Relaxed surfaces of CsZr21N14Bi14 (R-3)

Miller indices refer to the conventional cell with roughly a = 8.8 Å, c = 51.6 Å. A slab's termination, or an adsorbate's site, needn't be the most stable one. Unless it was free, the lattice is the bulk crystal's, which may come from another functional.

A (2-1-13) slab (70 Bi, 5 Cs, 70 N and 105 Zr atoms), relaxed in r2SCAN with the first 52 atoms held:
250
Lattice="15.1819 0 0 -2.5303 17.7656 0 0 0 37.6493" pbc="T T F"
N 1.808 1.411 16.684
N 7.591 16.509 16.718
Zr 11.929 0.154 17.005
Zr 3.616 2.81 16.973
Bi 5.422 5.402 16.96
Bi 0.715 12.698 17.038
Zr 2.53 15.27 17.033
N 13.736 1.566 17.292
N 4.339 16.664 17.324
Zr 8.675 0.309 17.612
Zr 0.36 2.964 17.581
Bi 2.168 5.528 17.566
Zr -0.724 15.419 17.642
Bi 12.652 12.826 17.655
N 10.483 1.72 17.899
N 1.084 16.819 17.932
Zr 5.422 0.464 18.219
Zr 12.29 3.12 18.19
Bi 14.097 5.711 18.174
Zr 11.205 15.573 18.247
Bi 9.398 12.981 18.261
N 7.229 1.875 18.505
Cs 2.53 9.423 18.521
N -2.169 16.972 18.538
Zr 2.169 0.618 18.824
Zr 9.037 3.273 18.796
Bi 10.845 5.866 18.782
Bi 6.146 13.135 18.869
Zr 7.952 15.727 18.853
N 3.977 2.028 19.111
N 9.759 17.127 19.144
Zr 14.098 0.772 19.431
Zr 5.784 3.427 19.401
Bi 7.591 6.021 19.388
Bi 2.893 13.319 19.477
Zr 4.7 15.883 19.462
N 0.722 2.183 19.719
N 6.506 17.281 19.751
Zr 10.844 0.927 20.038
Zr 2.53 3.576 20.01
Bi 4.346 6.149 20.005
Bi -0.362 13.444 20.083
Zr 1.444 16.037 20.069
N 12.652 2.338 20.325
N 3.253 17.435 20.359
Zr 7.591 1.081 20.645
Zr 14.457 3.737 20.614
Bi 1.077 6.304 20.613
Bi 11.574 13.624 20.677
Zr -1.806 16.191 20.676
N 9.398 2.492 20.932
N 0 17.59 20.965
Bi 0.455 12.366 6.683
Bi 9.023 13.439 7.6
Bi 5.877 2.433 7.912
Bi 1.734 3.284 8.064
Bi 13.153 11.328 8.258
Zr 2.549 13.784 8.414
N -0.648 17.433 8.578
Zr 3.456 0.928 8.713
Zr 9.43 16.098 8.812
N 4.274 14.908 8.932
Zr 0.235 0.733 9.122
N 11.043 17.421 9.075
Zr -0.585 13.739 9.151
Bi 14.054 3.526 9.411
Cs 0.59 7.539 9.444
Zr 6.055 16.06 9.364
N 1.188 14.949 9.5
N 7.957 17.466 9.54
Zr 11.332 13.659 9.703
Zr 12.221 1.122 9.958
Bi 10.696 3.721 9.954
Bi 6.157 11.273 10.021
Bi 2.823 11.403 10.041
Zr 2.944 16.287 9.983
N 13.049 14.942 10.087
Bi 4.026 3.853 10.161
N 4.804 17.577 10.228
Bi 7.484 3.787 10.366
Zr -0.343 16.394 10.413
Zr 9.069 1.155 10.487
Zr 7.996 13.689 10.464
N 3.952 0.096 10.693
N 9.802 15.116 10.693
Zr 4.669 13.832 10.88
Zr 5.835 1.323 11.021
Zr 11.622 16.433 11.044
Bi -0.389 11.411 11.14
N 0.696 0.196 11.256
N 6.512 15.172 11.289
Bi 11.533 11.502 11.628
Zr 1.456 13.968 11.595
Zr 2.512 1.576 11.662
Zr 8.331 16.594 11.699
N 12.649 0.298 11.93
Bi 1.135 4.225 11.93
N 3.263 15.337 11.92
Zr 14.479 1.729 12.237
Zr -1.759 14.089 12.233
Zr 5.086 16.695 12.294
N 9.401 0.406 12.522
Bi 8.372 11.55 12.469
N 0.025 15.503 12.546
Bi 12.939 4.386 12.594
Zr 11.188 1.874 12.845
Zr 10.171 14.23 12.757
Zr 1.805 16.939 12.828
N 6.172 0.546 13.13
Bi 9.673 4.5 13.091
Bi 5.125 11.701 13.094
N 11.941 15.625 13.155
Zr 7.942 1.974 13.426
Zr 6.876 14.357 13.387
Zr -1.448 17.052 13.424
Bi 6.391 4.582 13.586
N 2.889 0.685 13.718
Bi 1.853 11.899 13.801
N 8.711 15.761 13.773
Zr 4.72 2.088 14.028
Zr 3.608 14.499 13.983
Zr 10.497 17.244 14.016
Cs 10.261 8.376 14.052
N 14.823 0.836 14.322
Bi 3.285 4.757 14.312
N 5.438 15.887 14.386
Bi -1.403 12.063 14.529
Zr 1.423 2.262 14.587
Zr 0.374 14.666 14.623
Zr 7.242 17.353 14.624
N 11.573 0.977 14.925
N 2.187 16.064 14.93
Bi 0.016 4.964 15.071
Bi 10.489 12.238 15.052
Zr 13.37 2.416 15.193
Zr 12.31 14.805 15.228
Zr 3.982 17.487 15.22
N 8.315 1.126 15.513
N -1.078 16.214 15.524
Bi 11.899 5.095 15.698
Bi 7.238 12.351 15.733
Zr 10.119 2.552 15.791
Zr 9.047 14.941 15.824
Zr 0.719 17.635 15.818
N 5.063 1.271 16.096
N 10.846 16.362 16.111
Bi 8.614 5.237 16.249
Bi 3.988 12.518 16.31
Zr -0.001 0.02 16.42
Zr 6.87 2.705 16.385
Zr 5.79 15.106 16.454
Zr 4.338 1.217 21.229
Zr 11.201 3.906 21.189
Bi 13.008 6.526 21.296
Zr 10.115 16.306 21.266
Bi 8.351 13.783 21.403
N 6.139 2.638 21.542
N 11.929 17.727 21.55
Zr 1.09 1.36 21.831
Zr 7.934 4.067 21.807
Bi 9.75 6.662 21.941
Zr 6.866 16.449 21.862
Bi 5.098 13.877 21.964
N 11.201 0.108 22.138
N 2.882 2.788 22.126
Zr 13.005 1.507 22.423
Zr 4.672 4.21 22.421
Zr 3.62 16.583 22.458
Bi 6.476 6.812 22.612
Bi 1.8 14.029 22.576
N 7.942 0.257 22.724
N -0.375 2.929 22.702
Zr 9.744 1.644 23.017
Zr 1.425 4.341 23.024
Cs 10.057 10.557 22.995
Zr 0.379 16.732 23.06
Bi 3.216 6.97 23.225
N 4.695 0.396 23.325
N 11.546 3.109 23.259
Bi -1.479 14.24 23.324
Zr 6.489 1.756 23.617
Zr 13.369 4.506 23.616
Zr 12.268 16.909 23.625
Bi -0.036 7.106 23.768
N 1.451 0.55 23.931
N 8.282 3.249 23.868
Bi 10.592 14.442 24.089
Zr 3.255 1.948 24.22
Zr 10.106 4.659 24.23
Zr 9.045 17.023 24.226
N 13.347 0.697 24.523
N 5.028 3.382 24.501
Bi 11.87 7.265 24.504
Bi 7.307 14.473 24.555
Zr -0.002 2.066 24.803
Zr 5.81 17.127 24.803
Zr 6.806 4.759 24.88
N 10.122 0.835 25.125
N 1.79 3.487 25.087
Bi 4.049 14.619 25.053
Bi 8.568 7.428 25.156
Zr 11.902 2.295 25.336
Zr 3.557 4.933 25.444
Zr 2.508 17.276 25.416
N 6.875 0.935 25.706
N 13.715 3.65 25.701
Bi 0.67 14.786 25.711
Zr 8.645 2.405 25.945
Zr 0.336 5.037 25.99
Zr -0.708 17.438 25.992
Bi 5.411 7.43 26.166
N 10.464 3.818 26.323
N 3.63 1.044 26.385
Zr 5.382 2.538 26.589
Zr 11.171 17.689 26.645
Zr 12.291 5.21 26.657
Bi 2.039 7.587 26.674
N 0.376 1.164 26.951
N 7.2 3.896 26.962
Zr 9.004 5.329 27.121
Zr 10.465 0.113 27.167
Zr 2.131 2.609 27.217
Bi 13.919 7.768 27.208
Bi 9.516 15.241 27.326
N 12.201 1.455 27.419
N 3.966 4.041 27.488
Bi 12.971 15.168 27.526
Zr 7.275 0.095 27.677
Zr 14.044 2.752 27.659
Bi 6.31 15.291 27.674
Zr 5.657 5.247 28.028
N 9.02 1.541 28.061
N 0.631 4.109 28.169
Cs 1.214 11.593 28.213
Bi 2.91 15.476 28.238
Zr 10.945 3.018 28.28
Zr 4.099 0.516 28.528
Zr 2.478 5.205 28.541
N 5.949 1.569 28.586
N 12.754 4.161 28.644
Bi 10.648 7.154 28.67
Zr 7.6 2.884 28.825
Zr 0.891 0.318 28.939
Zr 14.375 5.451 28.952
N 2.453 1.598 29.063
Bi 0.08 15.736 29.631
Bi 11.111 16.635 29.766
Bi 1.518 7.662 29.875
Bi 8.942 5.103 30.228
Bi 4.38 6.472 30.466

A (11-20) slab (42 Bi, 3 Cs, 42 N and 63 Zr atoms), relaxed in r2SCAN with the first 93 atoms held:
150
Lattice="15.1819 0 0 5.0606 17.2165 0 0 0 32.6584" pbc="T T F"
Zr 1.084 0 12.573
N 6.145 1.297 12.573
Zr 11.207 2.581 12.572
Bi 16.259 5.069 12.578
Bi 6.146 12.12 12.573
Zr 11.205 14.636 12.572
N 16.266 15.92 12.574
Zr 13.013 0 13.2
N 2.892 1.296 13.2
Zr 7.951 2.581 13.199
Bi 13.013 5.097 13.198
Bi 18.075 12.148 13.208
Zr 7.952 14.635 13.197
N 13.013 15.92 13.199
Zr 9.76 0 13.824
N 14.82 1.297 13.825
Zr 4.699 2.581 13.827
Bi 9.759 5.069 13.816
Bi 14.82 12.12 13.826
Zr 4.7 14.636 13.825
N 9.759 15.92 13.824
N 11.568 1.296 14.45
Bi 11.574 12.148 14.446
Zr 6.507 0 14.451
Zr 1.446 2.581 14.452
Bi 6.506 5.097 14.451
Zr 16.626 14.635 14.452
N 6.506 15.92 14.451
Zr 3.253 0 15.077
N 8.313 1.296 15.077
Zr 13.375 2.581 15.076
Bi 3.254 5.097 15.078
Bi 8.306 12.148 15.073
Zr 13.376 14.635 15.078
N 18.435 15.92 15.077
Zr 0 0 15.703
N 5.061 1.297 15.703
Zr 10.121 2.575 15.703
Bi 15.182 5.097 15.703
Cs 10.121 8.608 15.703
Bi 5.061 12.119 15.703
Zr 10.121 14.642 15.703
N 15.182 15.92 15.703
Zr 11.929 0 16.33
N 1.808 1.297 16.329
Zr 6.866 2.581 16.328
Bi 11.937 5.069 16.333
Bi 16.989 12.12 16.329
Zr 6.867 14.636 16.33
N 11.93 15.92 16.329
Zr 8.675 0 16.956
N 13.736 1.297 16.956
Zr 3.616 2.581 16.954
Bi 8.668 5.069 16.961
Bi 13.737 12.12 16.955
Zr 18.796 14.636 16.954
N 8.675 15.92 16.956
Zr 5.422 0 17.582
N 10.483 1.296 17.582
Zr 15.542 2.581 17.581
Bi 5.422 5.097 17.581
Bi 10.484 12.148 17.59
Zr 15.543 14.635 17.579
N 5.422 15.92 17.581
Zr 2.169 0 18.207
N 7.229 1.297 18.207
Zr 12.29 2.581 18.21
Bi 2.168 5.069 18.199
Bi 7.229 12.12 18.208
Zr 12.291 14.636 18.208
N 17.35 15.92 18.207
Zr 14.098 0 18.833
N 3.977 1.296 18.833
Zr 9.037 2.581 18.835
Bi 14.097 5.097 18.834
Bi 3.984 12.148 18.828
Zr 9.035 14.635 18.835
N 14.097 15.92 18.833
Zr 10.844 0 19.459
N 0.722 1.296 19.46
Zr 5.784 2.581 19.459
Bi 10.845 5.097 19.46
Bi 15.897 12.148 19.456
Zr 5.785 14.635 19.461
N 10.844 15.92 19.46
Zr 7.591 0 20.086
N 12.652 1.297 20.086
Zr 2.53 2.575 20.086
Bi 7.591 5.097 20.086
Cs 2.53 8.608 20.086
Bi 12.652 12.119 20.086
Zr 17.712 14.642 20.086
N 7.591 15.92 20.086
Bi 13.296 14.352 6.764
Bi 10.44 14.746 7.144
Bi 5.927 15.739 8.156
Bi 4.257 13.212 8.93
Zr 15.533 15.091 8.913
Zr 12.293 14.919 9.559
N 17.188 16.137 9.638
Zr 8.979 15.289 9.912
Bi 16.003 12.466 10.07
Zr 14.024 0.035 10.246
N 14.114 16.047 10.155
N 10.829 16.063 10.761
Zr 10.822 0.053 10.939
N 0.525 1.39 10.891
Zr 5.871 14.671 10.891
Bi 12.641 12.294 10.954
Bi 9.241 12.616 11.025
Zr 17.713 14.684 11.299
N 12.638 1.378 11.358
Zr 2.28 2.468 11.409
Bi 4.252 4.62 11.406
N 7.656 15.982 11.436
Zr 7.61 0.01 11.5
N 19.531 15.933 11.927
N 9.358 1.415 11.983
Zr 14.447 14.624 12.012
Zr 4.43 0.034 12.113
Zr 14.401 2.591 12.086
Cs 4.159 8.355 12.654
Zr 14.487 14.599 20.545
Zr 9.303 17.19 20.55
Zr 14.452 2.612 20.64
N 19.564 15.793 20.684
N 9.4 1.288 20.753
Bi 9.521 12.514 21.131
Zr 1.059 0.018 21.183
N 6.115 1.246 21.229
Zr 11.475 14.732 21.228
N 16.272 15.846 21.294
Zr 11.19 2.551 21.445
Bi 4.413 4.787 21.42
Bi 16.248 5.032 21.534
Zr 18.117 17.173 21.716
Zr 7.83 2.522 21.797
N 13.221 15.832 21.804
N 2.86 1.159 21.947
Zr 14.963 17.098 22.354
N 14.836 1.141 22.551
Zr 4.723 2.055 22.613
Bi 12.953 4.822 22.668
N 11.66 1.055 23.041
Zr 1.406 2.461 23.021
Bi 9.416 4.699 23.026
Zr 13.375 2.084 23.733
Bi 3.721 4.093 24.546
Bi 6.879 3.017 24.604
Bi 15.062 4.022 25.181

A (11-20) slab (70 Bi, 5 Cs, 70 N and 105 Zr atoms), relaxed in r2SCAN with the first 93 atoms held:
250
Lattice="15.1819 0 0 5.0606 17.2165 0 0 0 41.4237" pbc="T T F"
Zr 8.675 0 16.956
N 13.736 1.297 16.956
Zr 3.616 2.581 16.954
Bi 8.668 5.069 16.961
Bi 13.737 12.12 16.955
Zr 18.796 14.636 16.954
N 8.675 15.92 16.956
Zr 5.422 0 17.582
N 10.483 1.296 17.582
Zr 15.542 2.581 17.581
Bi 5.422 5.097 17.581
Bi 10.484 12.148 17.59
Zr 15.543 14.635 17.579
N 5.422 15.92 17.581
Zr 2.169 0 18.207
N 7.229 1.297 18.207
Zr 12.29 2.581 18.21
Bi 2.168 5.069 18.199
Bi 7.229 12.12 18.208
Zr 12.291 14.636 18.208
N 17.35 15.92 18.207
Zr 14.098 0 18.833
N 3.977 1.296 18.833
Zr 9.037 2.581 18.835
Bi 14.097 5.097 18.834
Bi 3.984 12.148 18.828
Zr 9.035 14.635 18.835
N 14.097 15.92 18.833
Zr 10.844 0 19.459
N 0.722 1.296 19.46
Zr 5.784 2.581 19.459
Bi 10.845 5.097 19.46
Bi 15.897 12.148 19.456
Zr 5.785 14.635 19.461
N 10.844 15.92 19.46
Zr 7.591 0 20.086
N 12.652 1.297 20.086
Zr 2.53 2.575 20.086
Bi 7.591 5.097 20.086
Cs 2.53 8.608 20.086
Bi 12.652 12.119 20.086
Zr 17.712 14.642 20.086
N 7.591 15.92 20.086
Zr 4.338 0 20.712
N 9.398 1.297 20.712
Zr 14.457 2.581 20.711
Bi 4.346 5.069 20.716
Bi 9.398 12.12 20.711
Zr 14.458 14.636 20.713
N 19.521 15.92 20.712
Zr 1.084 0 21.338
N 6.145 1.297 21.338
Zr 11.207 2.581 21.337
Bi 16.259 5.069 21.343
Bi 6.146 12.12 21.338
Zr 11.205 14.636 21.337
N 16.266 15.92 21.339
Zr 13.013 0 21.965
N 2.892 1.296 21.965
Zr 7.951 2.581 21.964
Bi 13.013 5.097 21.963
Bi 18.075 12.148 21.973
Zr 7.952 14.635 21.962
N 13.013 15.92 21.964
Zr 9.76 0 22.589
N 14.82 1.297 22.59
Zr 4.699 2.581 22.592
Bi 9.759 5.069 22.581
Bi 14.82 12.12 22.591
Zr 4.7 14.636 22.59
N 9.759 15.92 22.589
Zr 6.507 0 23.216
N 11.568 1.296 23.215
Zr 1.446 2.581 23.217
Bi 6.506 5.097 23.216
Bi 11.574 12.148 23.211
Zr 16.626 14.635 23.217
N 6.506 15.92 23.216
Zr 3.253 0 23.842
N 8.313 1.296 23.842
Zr 13.375 2.581 23.842
Bi 3.254 5.097 23.843
Bi 8.306 12.148 23.839
Zr 13.376 14.635 23.843
N 18.435 15.92 23.843
Zr 0 0 24.468
N 5.061 1.297 24.468
Zr 10.121 2.575 24.468
Bi 15.182 5.097 24.468
Cs 10.121 8.608 24.468
Bi 5.061 12.119 24.468
Zr 10.121 14.642 24.468
N 15.182 15.92 24.468
Bi 13.328 14.623 6.746
Bi 10.473 14.967 7.13
Bi 6.086 16.04 8.185
Bi 4.315 13.546 8.756
Zr 15.531 15.218 8.927
Zr 12.296 15.021 9.58
N 17.177 16.268 9.65
Zr 8.989 15.492 9.893
Bi 16.009 12.555 10.005
N 14.124 16.122 10.216
Zr 14.027 0.068 10.288
Bi 9.263 12.76 10.826
N 10.876 16.176 10.788
Bi 12.652 12.345 10.898
Zr 5.909 14.768 10.866
Zr 10.838 0.105 11.04
N 0.533 1.369 10.972
Bi 4.4 4.392 10.986
Zr 2.347 2.334 11.322
Zr 17.732 14.768 11.264
N 12.663 1.384 11.5
N 7.675 16.051 11.485
Zr 7.648 0.039 11.602
Zr 14.469 14.669 12.019
N 19.541 15.974 11.963
N 9.393 1.409 12.132
Zr 14.416 2.596 12.128
Zr 4.484 0.061 12.179
Bi 16.483 4.989 12.178
Bi 6.324 12.179 12.298
Cs 3.938 8.29 12.413
Zr 11.216 14.659 12.58
N 16.291 15.948 12.632
Zr 6.161 17.187 12.66
N 6.249 1.322 12.762
Zr 11.214 2.589 12.755
Bi 12.952 5.125 12.848
Bi 18.115 12.239 12.84
N 2.867 1.356 13.213
Zr 8.032 14.656 13.223
Zr 7.985 2.553 13.332
N 13.011 15.94 13.276
Zr 18.115 17.195 13.315
Bi 6.288 5.12 13.512
Bi 9.673 5.082 13.495
Bi 14.865 12.113 13.645
Zr 4.718 2.589 13.76
Zr 4.733 14.656 13.797
N 14.795 1.359 13.89
N 9.775 15.943 13.878
Zr 14.842 17.193 13.979
Bi 11.58 12.146 14.175
Zr 16.621 14.631 14.436
N 11.567 1.343 14.514
Zr 1.463 2.626 14.52
N 6.553 15.89 14.519
Zr 11.577 17.198 14.587
Bi 8.345 12.127 14.92
Bi 3.301 5.087 14.982
Zr 3.249 0.059 15.109
N 8.319 1.339 15.131
Zr 13.373 14.596 15.062
N 18.448 15.886 15.144
Zr 13.367 2.66 15.181
Cs 10.22 8.583 15.444
Bi 15.169 5.128 15.53
Bi 5.028 12.122 15.517
Zr 0.014 0.032 15.741
N 5.078 1.339 15.709
Zr 10.131 14.614 15.689
Zr 10.109 2.659 15.803
N 15.203 15.879 15.784
Bi 11.924 5.121 16.219
Bi 16.995 12.116 16.212
Zr 6.882 14.608 16.347
Zr 11.94 0.045 16.361
N 1.809 1.302 16.365
Zr 6.843 2.633 16.408
N 11.944 15.88 16.391
N 1.795 1.349 25.016
Zr 6.867 14.613 25.003
Zr 6.859 2.599 25.104
N 11.928 15.917 25.052
Zr 16.98 17.167 25.066
Bi 11.931 5.055 25.219
Bi 17.033 12.031 25.218
Zr 18.834 14.552 25.618
N 13.7 1.345 25.654
Zr 3.629 2.607 25.712
N 8.656 15.915 25.692
Zr 13.732 17.171 25.686
Bi 8.679 5.019 25.931
Bi 13.684 12.047 25.875
Zr 15.583 14.506 26.212
N 10.474 1.314 26.292
Zr 15.52 2.617 26.349
N 5.431 15.892 26.282
Zr 10.5 17.165 26.307
Bi 5.417 5.067 26.633
Bi 10.233 12.144 26.667
Zr 2.151 0.07 26.841
N 7.2 1.29 26.922
Zr 12.286 14.553 26.873
N 17.372 15.858 26.886
Zr 12.268 2.559 27.03
Bi 2.135 5.075 27.094
Zr 14.101 -0.001 27.437
N 3.981 1.288 27.539
N 14.12 15.821 27.491
Zr 8.982 14.713 27.597
Zr 9.025 2.502 27.698
Bi 14.016 5.092 27.789
Bi 4.237 12.133 27.903
Zr 5.792 14.682 28.114
Zr 15.877 17.179 28.094
N 0.694 1.291 28.171
Zr 5.76 2.535 28.248
N 10.858 15.819 28.181
Bi 16.097 12.023 28.53
Zr 17.748 14.606 28.637
N 7.478 15.988 28.575
Bi 10.882 4.94 28.671
N 12.603 1.245 28.809
Zr 2.507 2.559 28.784
Zr 12.625 17.142 28.767
Cs 2.848 8.499 28.858
Bi 7.708 12.331 28.886
Bi 12.641 12.068 29.077
Zr 14.549 14.517 29.174
N 19.547 15.799 29.282
Zr 9.275 17.138 29.303
Zr 14.399 2.548 29.412
Bi 7.667 4.906 29.399
N 9.397 1.14 29.499
N 16.286 15.758 29.892
Zr 6.108 17.183 29.874
N 6.069 1.083 29.997
Zr 11.459 14.613 29.959
Bi 4.356 4.744 30.25
Zr 11.114 2.401 30.341
Bi 16.194 4.97 30.364
N 13.192 15.682 30.435
Zr 18.098 17.08 30.375
N 2.81 1.108 30.655
Zr 7.802 2.198 30.693
Bi 8.73 14.336 31.087
Zr 14.972 16.926 31.051
N 14.814 1.041 31.255
Zr 4.648 1.98 31.336
Bi 12.94 4.609 31.627
N 11.672 0.832 31.808
Zr 1.372 2.364 31.764
Bi 9.207 4.271 32.259
Zr 13.374 1.844 32.55
Bi 3.671 3.952 33.355
Bi 6.739 2.62 33.525
Bi 15.08 3.651 34.116
